Relaxed structures from a DFT study of cyclo[C(CH)CCHCHCH] adsorbed on Al/Sc-terminated Al3Sc(111)

They can include metastable forms and reference structures, such as a clean host or a free molecule. Learned potentials proposed many of the starting structures, and made any amorphous part.

A slab (Al48C6H4Sc16), relaxed in rev-vdW-DF2 with the first 32 atoms held:
74
Lattice="11.5808 0 0 -5.7904 10.0292 0 0 0 25" pbc="T T F"
Sc 0 0 6
Al 2.895 0 6
Sc 5.79 0 6
Al 8.686 0 6
Al -1.448 2.507 6
Al 1.448 2.507 6
Al 4.343 2.507 6
Al 7.238 2.507 6
Sc -2.895 5.015 6
Al 0 5.015 6
Sc 2.895 5.015 6
Al 5.79 5.015 6
Al -4.343 7.522 6
Al -1.448 7.522 6
Al 1.448 7.522 6
Al 4.343 7.522 6
Al 1.448 0.836 8.364
Al 4.343 0.836 8.364
Al 7.238 0.836 8.364
Al 10.133 0.836 8.364
Sc 0 3.343 8.364
Al 2.895 3.343 8.364
Sc 5.79 3.343 8.364
Al 8.686 3.343 8.364
Al -1.448 5.85 8.364
Al 1.448 5.85 8.364
Al 4.343 5.85 8.364
Al 7.238 5.85 8.364
Sc -2.895 8.358 8.364
Al 0 8.358 8.364
Sc 2.895 8.358 8.364
Al 5.79 8.358 8.364
Al -0.009 1.682 10.728
Sc 2.887 1.664 10.735
Al 5.796 1.687 10.746
Sc 8.699 1.675 10.725
Al -1.419 4.167 10.745
Sc -0.001 6.695 10.677
Sc 5.788 6.702 10.744
Al -4.346 9.186 10.726
Al 1.428 4.158 10.819
Al 4.334 4.189 10.762
Al 7.205 4.168 10.779
Al -2.898 6.728 10.751
Al 2.888 6.705 10.8
Al -1.496 9.185 10.796
Al 1.459 9.19 10.781
Al 4.288 9.168 10.77
Sc -2.872 5.033 13.034
Sc 5.785 10.025 13.021
Sc 5.726 0.058 13.112
Al -0.043 5.038 13.123
Al -1.391 2.529 13.25
Al 7.331 2.547 13.231
Al 4.533 2.625 13.159
Sc 2.906 4.979 13.203
Al 5.855 5.043 13.243
Al -1.431 7.485 13.185
Al 1.457 7.564 13.24
Al 1.38 2.475 13.262
Al -4.296 7.571 13.268
Al 4.318 7.555 13.281
Al -2.936 9.995 13.279
Al 2.886 10.009 13.274
C 4.267 0.996 14.508
C 2.815 3.118 14.581
H 4.993 0.454 15.165
C 3.658 2.096 15.245
H 2.019 5.044 15.487
C 2.702 4.184 15.556
C 3.974 2.558 16.538
C 3.391 3.825 16.721
H 4.619 2.036 17.244
H 3.447 4.424 17.629

A slab (Al48C6H4Sc16), relaxed in rev-vdW-DF2 with the first 32 atoms held:
74
Lattice="11.5808 0 0 -5.7904 10.0292 0 0 0 25" pbc="T T F"
Sc 0 0 6
Al 2.895 0 6
Sc 5.79 0 6
Al 8.686 0 6
Al -1.448 2.507 6
Al 1.448 2.507 6
Al 4.343 2.507 6
Al 7.238 2.507 6
Sc -2.895 5.015 6
Al 0 5.015 6
Sc 2.895 5.015 6
Al 5.79 5.015 6
Al -4.343 7.522 6
Al -1.448 7.522 6
Al 1.448 7.522 6
Al 4.343 7.522 6
Al 1.448 0.836 8.364
Al 4.343 0.836 8.364
Al 7.238 0.836 8.364
Al 10.133 0.836 8.364
Sc 0 3.343 8.364
Al 2.895 3.343 8.364
Sc 5.79 3.343 8.364
Al 8.686 3.343 8.364
Al -1.448 5.85 8.364
Al 1.448 5.85 8.364
Al 4.343 5.85 8.364
Al 7.238 5.85 8.364
Sc -2.895 8.358 8.364
Al 0 8.358 8.364
Sc 2.895 8.358 8.364
Al 5.79 8.358 8.364
Sc 2.895 1.686 10.73
Al -2.899 6.714 10.747
Sc -0.004 6.703 10.747
Al 1.47 9.164 10.726
Al 4.32 9.169 10.75
Al 0.004 1.688 10.768
Al 5.786 1.693 10.751
Sc 8.681 1.657 10.761
Al -1.421 4.164 10.764
Al 1.407 4.166 10.771
Al 4.373 4.164 10.768
Al 7.2 4.17 10.764
Al 2.884 6.713 10.757
Sc 5.779 6.704 10.755
Al -4.314 9.201 10.752
Al -1.488 9.189 10.752
Sc 2.888 4.96 13.045
Sc 8.682 5.018 13.046
Al -4.249 7.521 13.112
Sc 0.073 9.958 13.061
Sc 5.756 9.989 13.139
Al 8.681 0.183 13.17
Al -1.389 2.587 13.228
Al 7.165 2.598 13.19
Al -1.518 7.515 13.153
Al 1.451 2.481 13.296
Al 4.356 2.48 13.292
Al 0.009 4.976 13.3
Al 5.761 4.972 13.288
Al 1.424 7.379 13.319
Al 4.329 7.369 13.26
Al -2.876 10 13.252
C 4.168 8.96 14.532
C 1.62 9.144 14.476
H 0.776 9.504 15.116
C 2.881 9.22 15.213
H -5.324 9.242 15.395
C 5.174 9.427 15.473
C 3.149 9.788 16.473
C 4.543 9.903 16.627
H 8.182 0.106 17.174
H 10.845 0.258 17.509

A slab (Al48C6H4Sc16), relaxed in rev-vdW-DF2 with the first 32 atoms held:
74
Lattice="11.5808 0 0 -5.7904 10.0292 0 0 0 25" pbc="T T F"
Sc 0 0 6
Al 2.895 0 6
Sc 5.79 0 6
Al 8.686 0 6
Al -1.448 2.507 6
Al 1.448 2.507 6
Al 4.343 2.507 6
Al 7.238 2.507 6
Sc -2.895 5.015 6
Al 0 5.015 6
Sc 2.895 5.015 6
Al 5.79 5.015 6
Al -4.343 7.522 6
Al -1.448 7.522 6
Al 1.448 7.522 6
Al 4.343 7.522 6
Al 1.448 0.836 8.364
Al 4.343 0.836 8.364
Al 7.238 0.836 8.364
Al 10.133 0.836 8.364
Sc 0 3.343 8.364
Al 2.895 3.343 8.364
Sc 5.79 3.343 8.364
Al 8.686 3.343 8.364
Al -1.448 5.85 8.364
Al 1.448 5.85 8.364
Al 4.343 5.85 8.364
Al 7.238 5.85 8.364
Sc -2.895 8.358 8.364
Al 0 8.358 8.364
Sc 2.895 8.358 8.364
Al 5.79 8.358 8.364
Sc 2.89 1.704 10.682
Sc 8.681 1.685 10.722
Al -1.425 4.15 10.74
Al 4.363 4.191 10.744
Sc 0.004 6.681 10.74
Al -4.352 9.177 10.691
Al -0.015 1.692 10.767
Al 5.792 1.665 10.795
Al 1.405 4.171 10.758
Al 7.178 4.151 10.768
Al -2.9 6.708 10.788
Al 2.903 6.727 10.75
Sc 5.797 6.712 10.782
Al -1.463 9.152 10.799
Al 1.438 9.22 10.81
Al 4.291 9.19 10.79
Al 2.818 0.185 12.868
Sc 8.665 4.865 13.021
Sc 2.888 5.039 13.04
Al 4.347 2.634 13.136
Al 1.549 7.536 13.089
Sc -5.685 9.945 13.122
Al 1.413 2.59 13.169
Al -0.03 4.86 13.231
Al 4.303 7.529 13.223
Al 7.206 2.447 13.286
Al 10.156 2.418 13.3
Al 5.796 4.977 13.335
Al -1.379 7.13 13.308
Al 2.885 10.003 13.279
Al -4.256 7.377 13.356
Sc -0.192 10.005 13.368
C -3.787 9.158 14.366
C -1.28 8.374 14.809
C -2.348 9.355 14.838
H -4.482 9.533 15.152
C 3.966 0.505 15.5
C -0.189 8.929 15.543
H 3.393 1.401 15.743
H 0.742 8.414 15.778
C 5.282 0.227 15.935
H 5.909 0.901 16.517
